Relaxed structures: NaTa0.5Sb0.5O3/PbTiO3 on LSAT(001)

Each layer is strained to the substrate's lattice, and an alloy is one ordered cell. In a superlattice, the layers' middles were held while the interfaces relaxed.

Bulk NaTa0.5Sb0.5O3, strained in its (001) plane, started from a⁻a⁻c⁺ tilts (NaTa0.5Sb0.5O3), relaxed in r2SCAN:
{"group": "P2_1/c", "cell": {"a": 5.463, "b": 5.463, "c": 9.467, "beta": 125.24}, "sites": [["Na", "4e", 0.2463, 0.5263, 0.2503], ["O", "4e", 0.1739, 0.7109, 0.963], ["O", "4e", 0.2537, 0.2112, 0.9637], ["O", "4e", 0.3222, 0.5147, 0.7503], ["Sb", "2d", 0.5, 0, 0.5], ["Ta", "2a", 0, 0, 0]]}

Bulk NaTa0.5Sb0.5O3, strained in its (001) plane, started from a⁻a⁻c⁻ tilts (NaTa0.5Sb0.5O3), relaxed in r2SCAN:
{"group": "P-1", "cell": {"a": 5.462, "b": 5.462, "c": 5.463, "alpha": 60.37, "beta": 60.37, "gamma": 60.02}, "sites": [["Na", "2i", 0.2472, 0.2532, 0.2494], ["O", "2i", 0.1856, 0.3151, 0.7499], ["O", "2i", 0.2437, 0.8206, 0.2573], ["O", "2i", 0.3213, 0.7424, 0.7571], ["Sb", "1h", 0.5, 0.5, 0.5], ["Ta", "1a", 0, 0, 0]]}

A superlattice of the two layers (11 Na, 72 O, 13 Pb, 5 Sb, 6 Ta and 13 Ti atoms), relaxed in r2SCAN:
120
Lattice="5.463 0 0 0 5.463 0 0.0022 -0.0032 47.3052" pbc="T T T"
Ta 5.458 5.41 0.038
O 3.921 1.211 0.142
Ti 2.686 2.67 0.094
O 4.268 3.918 0.156
Na 5.44 2.597 1.89
O 2.418 2.78 1.938
Na 2.737 5.322 1.884
O 0.344 0.08 1.956
O 3.862 1.123 3.601
O 4.328 3.863 3.597
Ta 2.734 2.723 3.876
Sb 5.453 5.457 3.885
O 1.137 1.576 4.148
O 1.58 4.307 4.141
Na 2.708 0.141 5.801
O 3.127 2.649 5.812
Na 0.021 2.873 5.801
O 5.067 5.374 5.805
O 1.153 1.58 7.446
O 1.585 4.309 7.452
Ta 0.001 0 7.733
Sb 2.732 2.731 7.733
O 3.88 1.154 8.013
O 4.311 3.883 8.019
O 0.394 0.081 9.668
Na 5.442 2.588 9.668
O 2.34 2.812 9.663
Na 2.754 5.319 9.663
O 3.885 1.152 11.312
O 4.317 3.885 11.318
Sb 0.001 0 11.599
Ta 2.733 2.732 11.599
O 1.148 1.578 11.88
O 1.58 4.311 11.885
Na 2.711 0.144 13.534
O 3.126 2.651 13.534
Na 0.023 2.875 13.53
O 5.072 5.382 13.53
O 1.147 1.58 15.173
O 1.589 4.313 15.208
Ta 5.455 0.003 15.461
Sb 2.734 2.728 15.46
O 3.864 1.136 15.718
O 4.321 3.871 15.746
O 0.34 0.113 17.401
Na 5.461 2.611 17.405
O 2.373 2.765 17.386
Na 2.732 5.331 17.384
O 3.855 1.13 19.122
O 4.317 3.883 19.09
Sb 0.002 0.007 19.337
Ta 2.723 2.736 19.335
O 1.6 4.341 19.469
O 1.108 1.619 19.593
O 2.959 2.738 21.292
O 5.247 5.362 21.294
Pb 2.758 0.071 21.49
Na 0.02 2.832 21.489
O 1.265 1.43 23.163
O 1.413 4.134 23.238
Ti 0.038 0.075 23.297
Ti 2.786 2.809 23.29
O 3.976 1.241 23.371
O 4.154 4.008 23.396
Pb 2.808 0.122 25.315
O 2.627 2.659 25.294
Pb 0.081 2.856 25.268
O 0.062 5.438 25.28
Ti 0.043 0.063 27.289
O 1.472 1.222 27.336
O 4.169 1.412 27.257
Ti 2.754 2.795 27.282
O 1.23 3.941 27.305
O 3.996 4.16 27.251
Pb 2.775 0.065 29.293
O 2.741 2.705 29.288
Pb 0.029 2.798 29.284
O 5.432 5.423 29.287
Ti 0.002 -0.001 31.28
O 3.96 1.225 31.282
O 1.229 1.504 31.278
Ti 2.734 2.73 31.28
O 4.239 3.957 31.282
O 1.507 4.235 31.278
O 0.005 -0.001 33.283
Pb 2.733 -0.001 33.283
Pb 0.003 2.73 33.283
O 2.731 2.73 33.283
Ti 0.002 -0.002 35.286
O 1.507 1.225 35.288
O 4.239 1.503 35.285
Ti 2.734 2.73 35.286
O 1.229 3.956 35.288
O 3.96 4.235 35.285
Pb 2.734 -0.002 37.29
O 5.462 -0.002 37.29
Pb 0.002 2.73 37.29
O 2.737 2.73 37.29
O 3.986 1.278 39.312
O 1.219 1.541 39.265
Ti 2.724 2.675 39.311
O 4.222 4.014 39.308
O 1.514 4.279 39.261
Ti 0.008 5.41 39.261
O 0.068 0.055 41.288
Pb 0.005 2.614 41.274
O 2.674 2.8 41.266
Pb 2.721 5.331 41.274
O 4.197 1.491 43.222
O 4.017 4.224 43.215
Ti 5.451 5.4 43.233
O 1.415 1.355 43.347
Ti 2.741 2.664 43.343
O 1.321 4.094 43.345
Pb 5.445 2.645 45.237
Pb 2.72 5.358 45.242
O 5.334 0.031 45.312
O 2.875 2.788 45.26
O 1.196 1.565 47.129
O 1.575 4.279 47.144
